Relaxed structures: In0.375Ga0.625As/In0.3125Al0.375Ga0.3125As on In0.375Al0.625As(001)

Each layer is strained to the substrate's lattice, and an alloy is one quasirandom cell.

Bulk In0.3125Al0.375Ga0.3125As, strained in its (001) plane (6 Al, 16 As, 5 Ga and 5 In atoms), relaxed in r2SCAN+rVV10:
32
Lattice="8.235 0 0 0 8.235 0 0 0 11.5209" pbc="T T T"
Ga 0.029 4.118 0.722
Ga 4.085 4.118 0.721
Al 0.027 8.233 0.72
Ga 4.084 8.233 0.72
As 6.176 8.143 2.027
As 2.052 0.012 2.136
As 6.187 4.205 2.054
As 2.043 4.108 2.162
Al 2.043 2.043 3.524
In 6.2 2.043 3.526
Al 2.043 6.194 3.526
Ga 6.19 6.191 3.514
As 4.012 2.06 4.926
As 4.118 6.177 4.864
As 0.115 1.96 5.017
As -0.001 6.274 4.952
Al 0.031 -0.001 6.481
In 0.037 4.123 6.475
In 4.084 4.124 6.481
In 4.086 8.23 6.486
As 6.272 0.098 7.922
As 6.178 4.022 8.009
As 1.959 8.222 8.033
As 2.06 4.125 8.123
Al 2.042 2.041 9.438
Ga 6.192 2.043 9.439
Al 2.044 6.19 9.434
In 6.193 6.197 9.435
As 4.115 2.044 10.828
As 0.001 2.056 10.853
As 0.109 6.179 10.907
As 4.014 6.187 10.879

A superlattice of the two layers (9 Al, 48 As, 24 Ga and 15 In atoms), relaxed in r2SCAN:
96
Lattice="8.235 0 0 0 8.235 0 0 0 34.7094" pbc="T T T"
Ga 0.011 4.187 0.621
Ga 4.107 4.178 0.631
Ga 4.105 8.164 0.645
In 0.01 8.17 0.677
As 2.06 4.237 2.024
As 6.175 4.216 1.996
As 2.175 8.114 2.149
As 6.06 8.131 2.12
In 2.101 2.097 3.542
In 6.134 2.096 3.543
Ga 6.138 6.132 3.548
Ga 2.097 6.133 3.582
As 8.227 6.169 4.899
As 4.126 6.066 5.024
As 0 2.051 5.057
As 4.118 2.167 5.184
Ga 4.12 4.154 6.591
In 8.232 4.151 6.575
In 4.12 8.198 6.584
In 8.233 8.188 6.58
As 2.16 4.135 8.074
As 6.074 4.133 8.078
As 2.059 8.228 8.187
As 6.176 8.229 8.191
Ga 2.095 2.098 9.509
Ga 6.141 2.098 9.51
Ga 2.094 6.146 9.501
Ga 6.141 6.146 9.502
As -0.001 2.174 10.85
As 0 6.074 10.806
As 4.118 6.174 10.921
As 4.119 2.06 10.965
Ga 4.119 4.146 12.33
Ga 8.234 4.155 12.314
Ga 4.119 8.203 12.339
In 8.233 8.216 12.301
As 2.058 4.195 13.703
As 6.177 4.202 13.712
As 6.087 8.15 13.799
As 2.147 8.156 13.79
Ga 2.078 6.149 15.2
Ga 6.159 6.15 15.225
In 2.079 2.084 15.261
In 6.157 2.085 15.259
As 4.101 6.144 16.643
As 0.017 6.173 16.594
As 8.233 2.065 16.829
As 4.12 2.082 16.876
Ga 0.016 4.184 18.093
Al 0.018 8.175 18.069
Ga 4.101 8.171 18.096
Ga 4.1 4.18 18.166
As 6.188 8.108 19.42
As 6.204 4.237 19.48
As 2.048 8.194 19.496
As 2.027 4.153 19.554
Al 2.037 2.035 20.868
In 6.207 2.035 20.902
Al 2.038 6.197 20.954
Ga 6.199 6.197 20.951
As 4.003 2.057 22.296
As 4.117 6.18 22.288
As 0.125 1.955 22.398
As 0.004 6.278 22.385
Al 0.034 0.01 23.89
In 4.08 0.008 23.894
In 0.038 4.111 23.884
In 4.079 4.112 23.887
As 6.274 0.102 25.328
As 6.177 4.018 25.425
As 1.953 8.226 25.447
As 2.057 4.123 25.544
Al 2.035 2.037 26.858
Ga 6.195 2.036 26.856
Al 2.037 6.196 26.859
In 6.2 6.203 26.856
As 4.112 2.027 28.231
As 0.002 2.048 28.286
As 4.012 6.204 28.298
As 0.111 6.185 28.358
Ga 4.085 4.107 29.615
Al 0.028 0.008 29.708
Ga 4.08 0.008 29.688
Ga 0.033 4.106 29.686
As 6.15 4.185 30.971
As 6.168 8.161 31.016
As 2.057 0.035 31.141
As 2.09 4.083 31.094
Ga 6.149 6.156 32.436
In 6.154 2.073 32.52
Al 2.075 6.159 32.45
Al 2.084 2.076 32.553
As 8.229 6.092 33.781
As 4.115 6.171 33.864
As 0.091 2.147 33.976
As 4.03 2.052 34.057
